Relaxed structures: In0.3125Ga0.6875As0.75Sb0.25/AlAs0.125Sb0.875 on InP(001)

Each layer is strained to the substrate's lattice, and an alloy is one quasirandom cell.

A superlattice of the two layers (Al24As22Ga15In9Sb26), relaxed in r2SCAN:
96
Lattice="8.3226 0 0 0 8.3226 0 0 0 36.6665" pbc="T T T"
Ga 4.064 4.048 0.541
Ga 4.163 0.079 0.587
Ga 0.108 4.165 0.665
In 8.279 8.301 0.785
As 2.229 0.037 2.064
As 2.127 4.103 2.06
Sb 6.204 4.21 2.104
As 6.052 8.278 2.16
In 2.234 6.252 3.571
In 2.136 2.043 3.713
Ga 6.06 6.345 3.652
In 6.194 1.989 3.783
Sb 8.242 6.384 5.092
As 0.021 1.899 5.251
As 4.221 6.289 5.284
As 4.148 2.055 5.392
In 8.31 4.093 6.609
Ga 4.178 4.193 6.611
Ga 0.002 0.03 6.832
Ga 4.165 8.318 6.792
As 2.091 0.001 8.206
As 6.237 0.012 8.223
Sb 2.177 4.175 8.251
Sb 6.148 4.16 8.273
Ga 2.124 1.978 9.694
Ga 6.207 1.986 9.711
Ga 6.218 6.346 9.698
Ga 2.109 6.358 9.688
As 0.001 2.111 11.02
As 0.01 6.22 11.003
As 4.168 2.008 11.122
As 4.155 6.314 11.107
Ga 0.053 4.178 12.389
Ga 4.112 4.159 12.397
Ga 4.169 8.321 12.568
In 8.294 8.312 12.577
As 2.088 4.147 13.786
As 2.179 0.016 13.963
Sb 6.237 4.234 13.955
As 6.125 8.253 14.062
In 2.159 6.197 15.419
In 2.107 2.125 15.48
In 6.224 2.008 15.629
Ga 6.137 6.327 15.554
As 0.055 2.05 17.124
As 4.198 6.261 17.071
Sb 8.268 6.271 17.087
As 4.113 2.079 17.16
Al 4.173 4.187 18.424
Al 8.313 4.045 18.516
Al 4.068 8.318 18.499
Al 0.125 0.113 18.626
Sb 6.215 0.045 20.048
As 2.139 0.038 20.062
Sb 6.207 4.114 20.076
Sb 2.116 4.156 20.05
Al 2.092 6.356 21.499
Al 2.203 1.999 21.596
Al 6.247 6.25 21.583
Al 6.11 2.069 21.721
Sb 0.026 2.069 23.123
Sb 0.03 6.26 23.134
Sb 4.145 6.254 23.142
As 4.125 2.065 23.173
Al 4.145 4.064 24.639
Al 0.004 0.007 24.736
Al 4.157 0.093 24.654
Al 0.018 4.159 24.717
Sb 2.101 0.009 26.292
Sb 6.222 0.013 26.285
Sb 2.103 4.149 26.299
Sb 6.224 4.15 26.291
Al 2.08 2.074 27.896
Al 6.248 2.064 27.909
Al 2.091 6.245 27.883
Al 6.232 6.26 27.896
Sb 4.153 2.044 29.49
Sb 0.014 2.053 29.503
Sb 0.013 6.266 29.512
Sb 4.149 6.278 29.5
Al 4.154 4.156 31.021
Al 0.005 4.143 31.074
Al 0.1 0.017 31.172
Al 4.074 0.005 31.155
As 2.1 0.037 32.642
Sb 2.109 4.131 32.648
Sb 6.211 4.124 32.631
Sb 6.236 0.016 32.679
Al 2.101 6.353 34.069
Al 2.177 1.977 34.204
Al 6.231 6.208 34.206
Al 6.119 2.092 34.301
As 4.126 2.043 35.745
Sb 0.009 2.118 35.723
Sb 0.05 6.19 35.694
Sb 4.119 6.248 35.746
